Relaxed crystal structures

TaNbMo (Fmm2), relaxed in r2SCAN:
{"group": "Fmm2", "cell": {"a": 3.225, "b": 4.731, "c": 13.488}, "sites": [["Ta", "4a", 0, 0, 0], ["Nb", "4a", 0, 0, 0.3239], ["Mo", "4a", 0, 0, 0.6616]]}

NbPtGe (Pnma), relaxed in r2SCAN:
{"group": "Pnma", "cell": {"a": 6.521, "b": 3.905, "c": 7.554}, "sites": [["Nb", "4c", 0.027, 0.25, 0.6641], ["Pt", "4c", 0.1544, 0.25, 0.0658], ["Ge", "4c", 0.7681, 0.25, 0.1264]]}

NbRuAs (Ima2), relaxed in r2SCAN:
{"group": "Ima2", "cell": {"a": 7.34, "b": 11.4, "c": 6.599}, "sites": [["Nb", "4b", 0.25, 0.1886, 0.2964], ["Nb", "4b", 0.25, 0.7838, 0.2895], ["Nb", "4b", 0.25, 0.9968, 0.9145], ["Ru", "8c", 0.0421, 0.3728, 0.1293], ["Ru", "4a", 0, 0, 0.2428], ["As", "8c", 0.0045, 0.1667, 1.0009], ["As", "4b", 0.25, 0.9644, 0.5045]]}

NbRuAs (F-43m), relaxed in r2SCAN:
{"group": "F-43m", "cell": {"a": 5.935}, "sites": [["Nb", "4a", 0, 0, 0], ["As", "4b", 0.5, 0.5, 0.5], ["Ru", "4c", 0.25, 0.25, 0.25]]}

NbIrPt (Imm2), relaxed in r2SCAN:
{"group": "Imm2", "cell": {"a": 2.812, "b": 3.893, "c": 8.557}, "sites": [["Nb", "2a", 0, 0, 0], ["Ir", "2a", 0, 0, 0.3418], ["Pt", "2a", 0, 0, 0.672]]}

NbIr2 (Immm), relaxed in r2SCAN:
{"group": "Immm", "cell": {"a": 2.77, "b": 3.907, "c": 8.49}, "sites": [["Nb", "2a", 0, 0, 0], ["Ir", "4i", 0, 0, 0.3305]]}

NbPtAu (P4mm), relaxed in r2SCAN:
{"group": "P4mm", "cell": {"a": 2.838, "c": 12.401}, "sites": [["Nb", "1a", 0, 0, 0], ["Pt", "1b", 0.5, 0.5, 0.1623], ["Nb", "1a", 0, 0, 0.3276], ["Pt", "1b", 0.5, 0.5, 0.4814], ["Au", "1a", 0, 0, 0.6549], ["Au", "1b", 0.5, 0.5, 0.8317]]}

NbPtAu (P4/nmm), relaxed in r2SCAN:
{"group": "P4/nmm", "origin": 2, "cell": {"a": 2.843, "c": 24.733}, "sites": [["Au", "2c", 0.25, 0.25, 0.0456], ["Nb", "2c", 0.25, 0.25, 0.8707], ["Pt", "2c", 0.25, 0.25, 0.2106], ["Nb", "2c", 0.25, 0.25, 0.7066], ["Pt", "2c", 0.25, 0.25, 0.3701], ["Au", "2c", 0.25, 0.25, 0.543]]}

NbPtAu (P4/nmm), relaxed in r2SCAN:
{"group": "P4/nmm", "origin": 2, "cell": {"a": 2.829, "c": 37.42}, "sites": [["Au", "2c", 0.25, 0.25, 0.0293], ["Au", "2c", 0.25, 0.25, 0.9115], ["Nb", "2c", 0.25, 0.25, 0.1445], ["Pt", "2c", 0.25, 0.25, 0.8018], ["Nb", "2c", 0.25, 0.25, 0.2532], ["Pt", "2c", 0.25, 0.25, 0.6925], ["Nb", "2c", 0.25, 0.25, 0.3621], ["Pt", "2c", 0.25, 0.25, 0.5864], ["Au", "2c", 0.25, 0.25, 0.4713]]}

NbPtAu (I4mm), relaxed in r2SCAN:
{"group": "I4mm", "cell": {"a": 2.834, "c": 62.2}, "sites": [["Au", "2a", 0, 0, 0], ["Pt", "2a", 0, 0, 0.5347], ["Nb", "2a", 0, 0, 0.0655], ["Pt", "2a", 0, 0, 0.5984], ["Nb", "2a", 0, 0, 0.1308], ["Au", "2a", 0, 0, 0.6644], ["Au", "2a", 0, 0, 0.2001], ["Au", "2a", 0, 0, 0.7357], ["Nb", "2a", 0, 0, 0.2693], ["Pt", "2a", 0, 0, 0.8017], ["Nb", "2a", 0, 0, 0.3346], ["Pt", "2a", 0, 0, 0.8673], ["Nb", "2a", 0, 0, 0.4001], ["Pt", "2a", 0, 0, 0.931], ["Au", "2a", 0, 0, 0.4656]]}
